Relaxed point defects in Ge3Si2 (P41212)

Each is one defect in a periodic cell, named by the atoms that it adds and removes. Nearby atoms may have rearranged, and its site needn't be the most stable one. Unless it was free, the lattice is the bulk crystal's, which may come from another functional.

One Ge vacancy (Ge35Si24, charge +2), relaxed in r2SCAN+rVV10:
59
Lattice="0 -9.0134 -5.3712 -9.0134 0 -5.3712 9.0134 9.0134 -5.3712" pbc="T T T"
Ge -0.173 1.504 -13.795
Ge -2.685 -2.641 -13.366
Ge 1.422 -0.16 -12.964
Si -0.605 -3.301 -12.323
Ge -1.872 1.881 -12.059
Si 3.35 0.617 -11.783
Ge -4.378 -3.083 -11.585
Ge 0.216 -1.375 -11.186
Si -1.245 3.921 -10.979
Ge -6.44 -6.283 -10.78
Ge 2.651 2.685 -10.774
Ge -0.007 7.441 -10.826
Si 3.938 -1.209 -10.452
Si -5.183 -1.128 -10.378
Ge -1.405 0.226 -10.316
Ge 7.617 0.306 -10.207
Ge -3.144 -4.297 -9.844
Si 0.595 3.293 -9.693
Ge 1.858 -1.873 -9.439
Ge 1.862 7.165 -9.307
Si -3.293 -0.59 -9.113
Si 5.716 -0.574 -9.059
Ge -4.709 -5.932 -8.974
Ge 4.281 3.132 -8.993
Ge -0.209 1.389 -8.507
Si 1.218 -3.977 -8.428
Si -7.773 -3.686 -8.319
Si 1.194 5.072 -8.312
Ge -2.645 -2.654 -8.078
Ge 6.345 6.337 -8.104
Si -3.837 -7.821 -7.785
Si -3.899 1.242 -7.798
Si 5.096 1.253 -7.765
Ge 1.41 -0.232 -7.666
Ge -5.921 -4.701 -7.191
Ge 3.11 -4.702 -7.189
Ge 3.141 4.316 -7.168
Si -0.57 -3.358 -7.082
Si 8.391 5.733 -6.989
Ge -1.65 -7.317 -6.818
Ge -1.841 1.865 -6.745
Si 3.289 0.609 -6.458
Ge -4.252 -3.173 -6.319
Ge 4.743 5.912 -6.291
Si -5.534 0.695 -6.229
Ge 0.184 -1.436 -5.912
Si -1.188 -5.172 -5.749
Si -1.233 3.868 -5.609
Ge 2.671 2.675 -5.434
Si -5.153 -1.307 -5.124
Ge -1.454 0.13 -5.083
Ge -3.079 -4.349 -4.514
Ge 5.876 4.754 -4.431
Si 0.579 -5.573 -4.269
Si 0.625 3.144 -4.326
Ge 1.652 -1.449 -3.926
Si -3.305 -0.618 -3.797
Ge 4.266 3.123 -3.621
Ge 0.016 1.008 -3.266

One Ge vacancy (Ge35Si24, charge +4), relaxed in r2SCAN+rVV10:
59
Lattice="0 -9.0134 -5.3712 -9.0134 0 -5.3712 9.0134 9.0134 -5.3712" pbc="T T T"
Ge -0.227 1.345 -13.862
Ge -2.644 -2.65 -13.432
Ge 1.393 -0.243 -12.983
Si -0.585 -3.302 -12.395
Ge -1.875 1.829 -12.051
Si 3.257 0.562 -11.769
Ge -4.28 -3.047 -11.616
Ge 0.2 -1.434 -11.169
Ge 0.206 7.609 -11.193
Si -1.194 3.886 -11.049
Ge 2.631 2.61 -10.716
Si 3.916 -1.247 -10.457
Si -5.111 -1.16 -10.426
Ge -1.377 0.204 -10.282
Ge 7.584 0.186 -10.316
Ge -3.061 -4.263 -9.851
Ge 5.846 4.7 -9.794
Si 0.586 3.274 -9.681
Ge 1.862 -1.851 -9.386
Ge 1.808 7.16 -9.411
Si -3.309 -0.558 -9.086
Si 5.696 -0.6 -9.096
Ge 4.266 3.081 -8.962
Ge -4.442 -5.84 -8.668
Ge -0.191 1.378 -8.487
Si -7.685 -3.857 -8.363
Si 1.098 -3.918 -8.376
Si 1.22 5.091 -8.369
Ge 6.376 6.337 -8.06
Ge -2.679 -2.616 -8.037
Si 5.101 1.21 -7.761
Si -3.869 1.357 -7.759
Si -3.926 -7.931 -7.731
Ge 1.407 -0.229 -7.617
Ge 3.189 -4.438 -7.457
Ge 3.12 4.31 -7.175
Ge -5.915 -4.755 -7.066
Si -0.621 -3.254 -6.966
Si 8.446 5.685 -7.029
Ge -1.84 -7.174 -6.725
Si -5.557 0.249 -6.679
Ge -1.798 1.852 -6.713
Si 3.287 0.604 -6.439
Ge -4.294 -3.148 -6.268
Ge 4.735 5.893 -6.301
Ge 0.211 -1.364 -5.805
Si -1.296 -5.085 -5.696
Si -1.206 3.91 -5.697
Ge 2.626 2.676 -5.436
Si -5.103 -1.28 -5.022
Ge -1.398 0.222 -4.957
Ge 5.935 4.741 -4.504
Si 0.587 3.286 -4.353
Si 0.25 -5.569 -4.069
Ge 1.843 -1.782 -4.038
Si -3.242 -0.635 -3.766
Ge 4.3 3.132 -3.716
Ge -0.245 1.429 -3.153
Ge 1.331 -0.174 -2.233

One Ge vacancy (Ge35Si24, charge -2), loosely relaxed in r2SCAN+rVV10:
59
Lattice="0 -9.0134 -5.3712 -9.0134 0 -5.3712 9.0134 9.0134 -5.3712" pbc="T T T"
Ge -0.05 1.553 -13.961
Ge -2.777 -2.698 -13.378
Ge 1.401 -0.195 -12.995
Si -0.662 -3.303 -12.363
Ge -1.756 1.894 -12.147
Si 3.3 0.587 -11.768
Ge -4.514 -3.294 -11.678
Ge 0.231 -1.408 -11.194
Ge 0.261 7.683 -11.167
Si -1.216 3.945 -11.01
Ge 2.661 2.678 -10.742
Si -5.113 -1.271 -10.499
Si 3.937 -1.209 -10.431
Ge -1.374 0.218 -10.352
Ge 7.661 0.276 -10.291
Si -8.015 -5.578 -9.862
Ge -3.325 -4.478 -9.853
Si 0.598 3.293 -9.677
Ge 1.872 -1.891 -9.405
Ge 1.89 7.184 -9.401
Ge -5.112 -6.151 -9.158
Si -3.277 -0.66 -9.176
Si 5.757 -0.584 -9.082
Ge 4.311 3.148 -8.974
Ge -0.198 1.377 -8.505
Si 1.231 -3.966 -8.367
Si -7.763 -3.83 -8.319
Si 1.191 5.118 -8.342
Ge -2.695 -2.759 -8.128
Ge 6.374 6.371 -8.032
Si -3.938 -7.759 -7.76
Si -3.905 1.155 -7.816
Si 5.143 1.255 -7.766
Ge 1.42 -0.235 -7.642
Ge -5.87 -4.736 -7.168
Si -0.591 -3.305 -7.054
Ge 3.103 4.301 -7.148
Ge 2.835 -5.1 -6.955
Si 8.451 5.768 -6.975
Ge -1.85 1.804 -6.755
Ge -1.861 -7.103 -6.702
Si 3.32 0.582 -6.448
Ge -4.274 -3.105 -6.272
Ge 4.726 5.9 -6.274
Si -5.607 0.936 -6.235
Ge 0.232 -1.395 -5.808
Si -1.325 3.877 -5.672
Si -1.08 -5.084 -5.613
Ge 2.619 2.642 -5.397
Si -5.07 -1.126 -5.117
Ge -1.391 0.211 -4.927
Ge -3.051 -4.272 -4.466
Si 0.528 3.29 -4.361
Ge 5.85 4.691 -4.448
Ge 1.866 -1.732 -3.943
Si -3.284 -0.582 -3.698
Ge 4.208 3.085 -3.563
Ge -0.219 1.413 -3.101
Ge 1.502 -0.034 -2.129

One Ge vacancy (Ge35Si24, charge -4), loosely relaxed in r2SCAN+rVV10:
59
Lattice="0 -9.0134 -5.3712 -9.0134 0 -5.3712 9.0134 9.0134 -5.3712" pbc="T T T"
Ge -0.106 1.539 -13.964
Ge -2.694 -2.655 -13.393
Ge 1.37 -0.19 -13.013
Si -0.597 -3.294 -12.376
Ge -1.789 1.85 -12.125
Si 3.303 0.593 -11.823
Ge -4.392 -3.196 -11.677
Ge 0.216 -1.378 -11.182
Ge 0.258 7.607 -11.206
Si -1.232 3.922 -11.035
Ge 2.649 2.676 -10.772
Si -5.093 -1.247 -10.455
Si 3.926 -1.2 -10.454
Ge -1.429 0.222 -10.301
Ge 7.664 0.23 -10.313
Si -7.966 -5.829 -10.054
Ge -3.213 -4.367 -9.82
Si 0.59 3.293 -9.688
Ge 1.855 -1.862 -9.402
Ge 1.899 7.177 -9.413
Ge -5.003 -6.063 -9.252
Si -3.324 -0.581 -9.061
Si 5.759 -0.584 -9.113
Ge 4.294 3.128 -8.979
Si -7.797 -4.014 -8.478
Ge -0.237 1.405 -8.474
Si 1.229 5.118 -8.355
Si 1.276 -3.933 -8.316
Ge -2.692 -2.683 -8.066
Ge 6.364 6.361 -8.066
Si -3.923 -7.713 -7.805
Si 5.12 1.23 -7.767
Si -4.011 1.196 -7.673
Ge 1.398 -0.212 -7.623
Ge -5.863 -4.771 -7.24
Ge 3.118 4.284 -7.136
Si 8.47 5.692 -7.06
Si -0.598 -3.32 -7.027
Ge 2.895 -4.978 -6.815
Ge -1.858 -7.127 -6.703
Ge -1.892 1.855 -6.705
Si 3.307 0.59 -6.414
Ge -4.329 -3.101 -6.281
Ge 4.741 5.897 -6.272
Si -5.826 0.971 -6.147
Ge 0.224 -1.409 -5.811
Si -1.086 -5.124 -5.584
Si -1.257 3.925 -5.644
Ge 2.654 2.657 -5.343
Si -5.098 -1.094 -5.171
Ge -1.387 0.222 -4.921
Ge -3.084 -4.29 -4.504
Ge 5.869 4.703 -4.426
Si 0.569 3.302 -4.308
Ge 1.854 -1.848 -3.996
Si -3.308 -0.573 -3.727
Ge 4.196 3.155 -3.467
Ge -0.19 1.381 -3.087
Ge 1.525 -0.152 -2.19

One Ge vacancy (Ge35Si24, charge +1, atomic moments summing to 0.5 μB), loosely relaxed in r2SCAN+rVV10:
59
Lattice="0 -9.0134 -5.3712 -9.0134 0 -5.3712 9.0134 9.0134 -5.3712" pbc="T T T"
Ge -0.154 1.518 -13.799
Ge -2.695 -2.648 -13.351
Ge 1.433 -0.157 -12.946
Si -0.618 -3.305 -12.307
Ge -1.85 1.917 -12.065
Si 3.362 0.623 -11.764
Ge -4.398 -3.105 -11.594
Ge 0.213 -1.369 -11.175
Si -1.215 3.964 -10.975
Ge 0.225 7.578 -10.926
Ge -6.407 -6.347 -10.754
Ge 2.655 2.696 -10.762
Si 3.953 -1.204 -10.434
Si -5.196 -1.135 -10.407
Ge -1.417 0.243 -10.322
Ge 7.681 0.286 -10.22
Ge -3.167 -4.302 -9.834
Si 0.595 3.293 -9.67
Ge 1.861 -1.872 -9.431
Ge 1.923 7.141 -9.253
Si -3.313 -0.587 -9.134
Si 5.76 -0.576 -9.066
Ge -4.72 -5.945 -8.957
Ge 4.295 3.151 -8.991
Ge -0.258 1.403 -8.489
Si 1.214 -3.987 -8.432
Si -7.767 -3.691 -8.336
Si 1.189 5.074 -8.289
Ge -2.672 -2.65 -8.083
Ge 6.388 6.354 -8.074
Si -3.818 -7.816 -7.766
Si -4.03 1.171 -7.777
Si 5.12 1.263 -7.78
Ge 1.389 -0.213 -7.677
Ge -5.907 -4.691 -7.185
Ge 3.095 -4.746 -7.178
Ge 3.151 4.325 -7.159
Si -0.585 -3.354 -7.103
Si 8.453 5.794 -6.962
Ge -1.63 -7.309 -6.81
Ge -1.945 1.85 -6.746
Si 3.292 0.612 -6.486
Si -5.848 0.521 -6.351
Ge -4.259 -3.153 -6.291
Ge 4.76 5.917 -6.278
Ge 0.164 -1.431 -5.936
Si -1.175 -5.162 -5.75
Si -1.267 3.852 -5.614
Ge 2.672 2.672 -5.445
Si -5.115 -1.291 -5.071
Ge -1.467 0.136 -5.085
Ge -3.055 -4.329 -4.503
Si 0.613 3.141 -4.35
Ge 5.881 4.74 -4.417
Si 0.61 -5.571 -4.298
Ge 1.632 -1.446 -3.962
Si -3.286 -0.617 -3.771
Ge 4.261 3.095 -3.622
Ge 0.023 1.005 -3.288

One Ge vacancy (Ge35Si24, charge +3, atomic moments summing to 0.4 μB), relaxed in r2SCAN+rVV10:
59
Lattice="0 -9.0134 -5.3712 -9.0134 0 -5.3712 9.0134 9.0134 -5.3712" pbc="T T T"
Ge -0.207 1.353 -13.87
Ge -2.644 -2.652 -13.434
Ge 1.406 -0.249 -12.987
Si -0.586 -3.309 -12.389
Ge -1.862 1.835 -12.059
Si 3.271 0.557 -11.776
Ge -4.263 -3.057 -11.613
Ge 0.211 -1.435 -11.172
Ge 0.212 7.627 -11.183
Si -1.19 3.895 -11.049
Ge 2.638 2.618 -10.748
Si 3.921 -1.249 -10.453
Si -5.096 -1.165 -10.429
Ge -1.373 0.197 -10.29
Ge 7.584 0.198 -10.318
Ge -3.088 -4.314 -9.851
Ge 5.834 4.718 -9.812
Si 0.596 3.275 -9.692
Ge 1.866 -1.851 -9.38
Ge 1.825 7.15 -9.411
Si -3.282 -0.587 -9.095
Si 5.704 -0.598 -9.095
Ge 4.266 3.085 -8.977
Ge -4.622 -5.948 -8.902
Ge -0.18 1.377 -8.496
Si 1.12 -3.926 -8.366
Si 1.22 5.086 -8.366
Si -7.704 -3.822 -8.342
Ge -2.673 -2.657 -8.053
Ge 6.367 6.336 -8.058
Si 5.106 1.217 -7.767
Si -3.862 1.287 -7.758
Si -3.921 -7.909 -7.744
Ge 1.411 -0.229 -7.606
Ge 3.211 -4.481 -7.428
Ge 3.119 4.297 -7.171
Ge -5.904 -4.78 -7.143
Si -0.612 -3.261 -6.963
Si 8.432 5.707 -7.022
Ge -1.862 -7.171 -6.727
Ge -1.799 1.844 -6.727
Si -5.616 0.506 -6.458
Si 3.298 0.605 -6.434
Ge -4.307 -3.152 -6.298
Ge 4.73 5.886 -6.298
Ge 0.219 -1.365 -5.783
Si -1.303 -5.088 -5.693
Si -1.21 3.898 -5.696
Ge 2.634 2.672 -5.414
Si -5.102 -1.268 -5.051
Ge -1.408 0.219 -4.949
Ge 5.93 4.734 -4.502
Si 0.581 3.279 -4.342
Si 0.255 -5.546 -4.068
Ge 1.86 -1.74 -4.001
Si -3.261 -0.642 -3.751
Ge 4.332 3.095 -3.694
Ge -0.252 1.419 -3.137
Ge 1.37 -0.114 -2.181

One Ge vacancy (Ge35Si24, charge -1, atomic moments summing to 0.5 μB), loosely relaxed in r2SCAN+rVV10:
59
Lattice="0 -9.0134 -5.3712 -9.0134 0 -5.3712 9.0134 9.0134 -5.3712" pbc="T T T"
Ge -0.039 1.549 -14.005
Ge -2.772 -2.688 -13.379
Ge 1.397 -0.197 -13.014
Si -0.655 -3.292 -12.371
Ge -1.744 1.908 -12.165
Si 3.299 0.564 -11.789
Ge -4.489 -3.23 -11.646
Ge 0.22 -1.392 -11.199
Ge 0.257 7.657 -11.17
Si -1.224 3.941 -11
Ge 2.656 2.653 -10.769
Si -5.104 -1.224 -10.473
Si 3.941 -1.222 -10.444
Ge -1.38 0.237 -10.349
Ge 7.651 0.252 -10.302
Ge -3.267 -4.443 -9.871
Si 0.598 3.292 -9.686
Ge 1.868 -1.86 -9.412
Ge 1.874 7.16 -9.393
Ge -4.943 -6.213 -9.221
Si -3.282 -0.617 -9.149
Si 5.748 -0.583 -9.085
Ge 4.289 3.132 -8.984
Ge -0.189 1.38 -8.504
Si 1.186 -3.913 -8.375
Si -7.764 -3.835 -8.377
Si 1.191 5.104 -8.337
Ge -2.71 -2.726 -8.127
Ge 6.38 6.333 -8.03
Si -3.911 -7.832 -7.764
Si 5.15 1.259 -7.769
Si -3.894 1.178 -7.739
Ge 1.429 -0.22 -7.631
Ge -5.896 -4.807 -7.253
Si -0.622 -3.266 -7.054
Ge 3.1 4.29 -7.142
Si 8.46 5.738 -6.99
Ge 2.782 -4.937 -6.9
Ge -1.865 -7.13 -6.712
Ge -1.822 1.819 -6.735
Si 3.329 0.606 -6.436
Ge -4.307 -3.161 -6.315
Ge 4.728 5.877 -6.268
Si -5.568 0.847 -6.137
Ge 0.252 -1.382 -5.793
Si -1.161 -5.07 -5.666
Si -1.289 3.894 -5.679
Ge 2.618 2.655 -5.366
Si -5.068 -1.217 -5.082
Ge -1.374 0.211 -4.92
Si 0.9 -5.536 -4.591
Ge -3.094 -4.284 -4.471
Ge 5.832 4.677 -4.422
Si 0.534 3.306 -4.343
Ge 1.884 -1.703 -3.924
Si -3.254 -0.636 -3.709
Ge 4.176 3.08 -3.484
Ge -0.212 1.423 -3.095
Ge 1.5 -0.013 -2.085

One Ge vacancy (Ge35Si24, charge -3, atomic moments summing to 0.5 μB), loosely relaxed in r2SCAN+rVV10:
59
Lattice="0 -9.0134 -5.3712 -9.0134 0 -5.3712 9.0134 9.0134 -5.3712" pbc="T T T"
Ge -0.075 1.547 -13.956
Ge -2.739 -2.678 -13.384
Ge 1.39 -0.191 -13.003
Si -0.631 -3.299 -12.372
Ge -1.771 1.875 -12.134
Si 3.304 0.59 -11.789
Ge -4.463 -3.257 -11.681
Ge 0.228 -1.395 -11.192
Ge 0.262 7.653 -11.182
Si -1.224 3.936 -11.018
Ge 2.657 2.678 -10.754
Si -5.105 -1.264 -10.484
Si 3.934 -1.204 -10.438
Ge -1.393 0.218 -10.331
Ge 7.666 0.257 -10.296
Si -8.014 -5.673 -9.928
Ge -3.277 -4.429 -9.838
Si 0.596 3.292 -9.682
Ge 1.865 -1.882 -9.406
Ge 1.897 7.182 -9.406
Ge -5.071 -6.114 -9.201
Si -3.294 -0.628 -9.134
Si 5.761 -0.584 -9.094
Ge 4.304 3.138 -8.974
Ge -0.213 1.388 -8.491
Si -7.778 -3.904 -8.377
Si 1.254 -3.954 -8.343
Si 1.211 5.119 -8.349
Ge -2.695 -2.724 -8.102
Ge 6.37 6.371 -8.047
Si -3.931 -7.73 -7.776
Si -3.945 1.173 -7.768
Si 5.133 1.242 -7.765
Ge 1.41 -0.228 -7.637
Ge -5.861 -4.752 -7.197
Ge 3.11 4.294 -7.141
Si -0.596 -3.312 -7.046
Si 8.457 5.738 -7.006
Ge 2.856 -5.061 -6.885
Ge -1.858 -7.116 -6.7
Ge -1.869 1.828 -6.735
Si 3.312 0.583 -6.434
Ge -4.295 -3.104 -6.273
Ge 4.732 5.901 -6.274
Si -5.689 0.934 -6.216
Ge 0.225 -1.402 -5.813
Si -1.296 3.9 -5.662
Si -1.095 -5.099 -5.602
Ge 2.634 2.647 -5.374
Si -5.077 -1.119 -5.14
Ge -1.391 0.218 -4.925
Ge -3.069 -4.279 -4.479
Ge 5.856 4.699 -4.439
Si 0.545 3.298 -4.34
Ge 1.856 -1.784 -3.972
Si -3.296 -0.572 -3.707
Ge 4.2 3.12 -3.522
Ge -0.206 1.401 -3.096
Ge 1.511 -0.089 -2.162

One Si vacancy (Ge36Si23, charge +2), loosely relaxed in r2SCAN+rVV10:
59
Lattice="0 -9.0134 -5.3712 -9.0134 0 -5.3712 9.0134 9.0134 -5.3712" pbc="T T T"
Ge -0.112 1.395 -13.766
Ge -2.736 -2.611 -13.479
Ge 1.663 -0.063 -12.583
Si -0.626 -3.24 -12.443
Ge -1.863 1.805 -12.064
Ge -4.331 -3.093 -11.677
Ge 0.175 -1.398 -11.118
Ge 0.272 7.621 -11.112
Si -1.294 3.899 -11.043
Ge 2.537 2.598 -10.854
Ge -6.385 -6.36 -10.765
Si 3.81 -1.313 -10.595
Si -5.122 -1.218 -10.432
Ge -1.427 0.216 -10.26
Ge 7.685 0.196 -10.246
Ge -3.107 -4.225 -9.867
Ge 5.877 4.651 -9.822
Si 0.533 3.321 -9.71
Ge 1.804 -1.853 -9.376
Ge 1.922 7.294 -9.262
Si 5.663 -0.573 -9.233
Si -3.324 -0.594 -9.074
Ge -4.707 -5.884 -9.042
Ge 4.258 2.99 -9.03
Ge -0.228 1.419 -8.469
Si 1.227 5.16 -8.389
Si -7.787 -3.913 -8.344
Si 1.205 -3.932 -8.346
Si -3.534 -7.691 -8.043
Ge -2.689 -2.654 -8.026
Ge 6.39 6.296 -8.048
Si -3.924 1.237 -7.768
Si 5.093 1.158 -7.783
Ge 1.386 -0.196 -7.62
Ge -5.875 -4.778 -7.208
Ge 3.099 -4.731 -7.152
Ge 3.064 4.214 -7.214
Si -0.607 -3.279 -6.999
Si 8.459 5.703 -6.95
Ge -1.877 1.887 -6.715
Ge -1.739 -7.16 -6.627
Si -5.719 0.6 -6.43
Si 3.285 0.573 -6.421
Ge 4.674 5.815 -6.371
Ge -4.315 -3.167 -6.249
Ge 0.223 -1.394 -5.807
Si -1.234 3.958 -5.707
Si -1.2 -5.082 -5.635
Ge 2.623 2.634 -5.394
Si -5.096 -1.216 -5.099
Ge -1.397 0.249 -4.949
Ge 5.818 4.725 -4.479
Si 0.568 3.315 -4.356
Si 0.596 -5.725 -4.288
Ge 1.835 -1.844 -4.013
Si -3.257 -0.694 -3.776
Ge 4.24 3.11 -3.611
Ge -0.187 1.413 -3.13
Ge 1.394 -0.228 -2.229

One Si vacancy (Ge36Si23, charge -2), relaxed in r2SCAN+rVV10:
59
Lattice="0 -9.0134 -5.3712 -9.0134 0 -5.3712 9.0134 9.0134 -5.3712" pbc="T T T"
Ge -0.053 1.359 -13.726
Ge -2.793 -2.526 -13.505
Ge 1.639 -0.263 -12.671
Si -0.686 -3.22 -12.436
Ge -1.859 1.863 -12.106
Ge -4.324 -3.126 -11.645
Si 3.918 -0.679 -11.197
Ge 0.263 7.62 -11.158
Ge 0.142 -1.426 -11.104
Si -1.279 3.945 -11.028
Ge 2.531 2.394 -10.874
Ge -6.339 -6.379 -10.691
Si -5.114 -1.195 -10.465
Ge -1.422 0.252 -10.301
Ge 7.726 0.243 -10.234
Ge -3.169 -4.367 -9.797
Si 0.58 3.345 -9.729
Ge 1.99 -1.784 -9.532
Si 5.602 -0.462 -9.352
Ge 1.876 7.229 -9.319
Si -3.302 -0.587 -9.108
Ge 4.157 3.111 -9.064
Ge -4.74 -6.053 -8.789
Ge -0.214 1.444 -8.502
Si -7.767 -3.911 -8.35
Si 1.244 -3.844 -8.404
Si 1.16 5.145 -8.366
Ge -2.684 -2.67 -8.057
Ge 6.389 6.317 -8.122
Si -3.921 1.242 -7.782
Si 5.083 1.269 -7.849
Ge 1.404 -0.219 -7.689
Si -3.928 -8.04 -7.447
Ge 3.094 4.363 -7.199
Ge -5.949 -4.769 -7.067
Ge 3.076 -4.739 -7.131
Si -0.581 -3.294 -7.026
Si 8.441 5.724 -7.008
Ge -1.79 -7.203 -6.698
Ge -1.854 1.869 -6.727
Si 3.294 0.616 -6.473
Si -5.706 0.586 -6.415
Ge 4.674 6.053 -6.384
Ge -4.308 -3.134 -6.276
Ge 0.216 -1.369 -5.844
Si -1.2 -5.128 -5.667
Si -1.266 3.955 -5.701
Ge 2.646 2.705 -5.433
Si -5.075 -1.222 -5.051
Ge -1.392 0.249 -4.946
Ge -3.134 -4.349 -4.495
Ge 5.793 4.832 -4.535
Si 0.585 3.35 -4.365
Si 0.602 -5.741 -4.283
Ge 1.836 -1.835 -4.045
Si -3.251 -0.591 -3.707
Ge 4.256 3.149 -3.618
Ge -0.188 1.437 -3.145
Ge 1.406 -0.204 -2.255

One Si vacancy (Ge36Si23, charge -4), loosely relaxed in r2SCAN+rVV10:
59
Lattice="0 -9.0134 -5.3712 -9.0134 0 -5.3712 9.0134 9.0134 -5.3712" pbc="T T T"
Ge -0.094 1.306 -13.799
Ge -2.683 -2.582 -13.439
Ge 1.84 -0.044 -12.811
Si -0.579 -3.229 -12.375
Ge -1.818 1.842 -12.101
Ge -4.292 -3.134 -11.651
Ge 0.349 -1.35 -11.192
Ge 0.212 7.612 -11.166
Si -1.217 3.909 -11.01
Si 3.885 -0.713 -10.876
Ge 2.628 2.271 -10.868
Ge -6.351 -6.371 -10.712
Si -5.095 -1.214 -10.453
Ge -1.342 0.202 -10.317
Ge 7.638 0.247 -10.278
Ge -3.161 -4.357 -9.808
Si 0.669 3.296 -9.74
Ge 2.061 -1.828 -9.46
Ge 1.83 7.249 -9.33
Si 5.635 -0.554 -9.235
Si -3.256 -0.597 -9.118
Ge 4.185 3.08 -9.018
Ge -4.706 -6.073 -8.867
Ge -0.191 1.428 -8.493
Si -7.781 -3.951 -8.355
Si 1.214 -3.861 -8.381
Si 1.206 5.125 -8.375
Ge 6.33 6.333 -8.077
Ge -2.676 -2.681 -8.048
Si -3.911 1.224 -7.781
Si 5.116 1.236 -7.793
Ge 1.414 -0.245 -7.656
Si -4.238 -8.078 -7.445
Ge 3.133 4.357 -7.157
Ge -5.941 -4.842 -7.097
Ge 3.079 -4.731 -7.136
Si -0.596 -3.323 -6.996
Si 8.417 5.706 -7.021
Ge -1.983 -7.217 -6.749
Ge -1.839 1.864 -6.717
Si -5.721 0.572 -6.427
Si 3.299 0.608 -6.437
Ge -4.335 -3.168 -6.291
Ge 4.681 6.061 -6.247
Ge 0.208 -1.386 -5.821
Si -1.249 -5.165 -5.679
Si -1.229 3.952 -5.675
Ge 2.648 2.698 -5.395
Si -5.106 -1.254 -5.073
Ge -1.43 0.217 -4.931
Ge -3.147 -4.342 -4.472
Ge 5.879 4.783 -4.486
Si 0.561 -5.766 -4.309
Si 0.581 3.31 -4.314
Ge 1.844 -1.866 -4.03
Si -3.328 -0.571 -3.679
Ge 4.283 3.144 -3.599
Ge -0.249 1.413 -3.107
Ge 1.374 -0.218 -2.255

One Si vacancy (Ge36Si23, charge +1, atomic moments summing to 0.5 μB), loosely relaxed in r2SCAN+rVV10:
59
Lattice="0 -9.0134 -5.3712 -9.0134 0 -5.3712 9.0134 9.0134 -5.3712" pbc="T T T"
Ge -0.109 1.388 -13.759
Ge -2.728 -2.608 -13.485
Ge 1.684 -0.037 -12.557
Si -0.617 -3.232 -12.433
Ge -1.868 1.817 -12.087
Ge -4.32 -3.094 -11.675
Ge 0.182 -1.384 -11.112
Ge 0.278 7.617 -11.099
Si -1.283 3.896 -11.036
Ge 2.481 2.479 -10.922
Ge -6.385 -6.361 -10.759
Si 3.793 -1.256 -10.687
Si -5.115 -1.213 -10.434
Ge -1.426 0.231 -10.271
Ge 7.681 0.194 -10.234
Ge -3.112 -4.231 -9.852
Ge 5.857 4.64 -9.825
Si 0.551 3.332 -9.72
Ge 1.837 -1.854 -9.393
Si 5.638 -0.581 -9.258
Ge 1.926 7.301 -9.23
Si -3.314 -0.587 -9.077
Ge 4.209 2.969 -9.084
Ge -4.727 -5.874 -9.015
Ge -0.226 1.432 -8.474
Si 1.219 5.155 -8.378
Si -7.785 -3.911 -8.34
Si 1.213 -3.918 -8.345
Si -3.546 -7.69 -8.032
Ge -2.686 -2.647 -8.021
Ge 6.376 6.28 -8.041
Si -3.922 1.238 -7.761
Si 5.084 1.166 -7.808
Ge 1.387 -0.199 -7.633
Ge -5.9 -4.783 -7.164
Ge 3.076 4.205 -7.232
Ge 3.102 -4.731 -7.147
Si -0.599 -3.28 -6.998
Si 8.455 5.708 -6.95
Ge -1.871 1.89 -6.708
Ge -1.737 -7.162 -6.623
Si -5.713 0.596 -6.417
Si 3.288 0.575 -6.43
Ge -4.317 -3.166 -6.255
Ge 4.675 5.804 -6.349
Ge 0.227 -1.387 -5.808
Si -1.23 3.965 -5.694
Si -1.204 -5.077 -5.629
Ge 2.635 2.638 -5.396
Si -5.099 -1.225 -5.086
Ge -1.394 0.248 -4.939
Ge 5.836 4.72 -4.476
Si 0.593 -5.726 -4.284
Si 0.578 3.318 -4.35
Ge 1.839 -1.841 -4.013
Si -3.259 -0.696 -3.763
Ge 4.25 3.11 -3.605
Ge -0.181 1.416 -3.124
Ge 1.398 -0.229 -2.219

One Si vacancy (Ge36Si23, charge -3, atomic moments summing to 0.5 μB), loosely relaxed in r2SCAN+rVV10:
59
Lattice="0 -9.0134 -5.3712 -9.0134 0 -5.3712 9.0134 9.0134 -5.3712" pbc="T T T"
Ge -0.087 1.339 -13.761
Ge -2.748 -2.536 -13.479
Ge 1.709 -0.16 -12.743
Si -0.645 -3.215 -12.41
Ge -1.854 1.859 -12.104
Ge -4.314 -3.123 -11.652
Ge 0.233 7.621 -11.169
Ge 0.241 -1.39 -11.144
Si 3.905 -0.602 -11.107
Si -1.264 3.937 -11.022
Ge 2.565 2.341 -10.862
Ge -6.351 -6.374 -10.704
Si -5.109 -1.196 -10.463
Ge -1.389 0.228 -10.316
Ge 7.682 0.247 -10.252
Ge -3.169 -4.357 -9.808
Si 0.607 3.328 -9.735
Ge 2.054 -1.806 -9.515
Si 5.601 -0.491 -9.317
Ge 1.842 7.242 -9.33
Si -3.285 -0.586 -9.115
Ge 4.162 3.11 -9.04
Ge -4.736 -6.053 -8.826
Ge -0.207 1.433 -8.504
Si -7.778 -3.927 -8.353
Si 1.223 -3.84 -8.4
Si 1.173 5.141 -8.372
Ge -2.687 -2.671 -8.056
Ge 6.355 6.325 -8.106
Si -3.918 1.243 -7.786
Si 5.09 1.26 -7.83
Ge 1.413 -0.234 -7.69
Si -3.999 -8.037 -7.475
Ge 3.108 4.38 -7.179
Ge -5.954 -4.804 -7.077
Ge 3.068 -4.728 -7.135
Si -0.592 -3.301 -7.017
Si 8.423 5.718 -7.019
Ge -1.842 -7.203 -6.721
Ge -1.847 1.87 -6.729
Si 3.29 0.621 -6.461
Si -5.714 0.583 -6.426
Ge -4.327 -3.148 -6.286
Ge 4.657 6.102 -6.327
Ge 0.22 -1.374 -5.842
Si -1.22 -5.134 -5.673
Si -1.251 3.958 -5.695
Ge 2.646 2.714 -5.421
Si -5.097 -1.234 -5.064
Ge -1.399 0.236 -4.952
Ge -3.143 -4.343 -4.489
Ge 5.818 4.835 -4.523
Si 0.579 -5.751 -4.292
Si 0.583 3.342 -4.348
Ge 1.841 -1.849 -4.04
Si -3.274 -0.588 -3.716
Ge 4.265 3.16 -3.613
Ge -0.206 1.43 -3.142
Ge 1.39 -0.208 -2.26
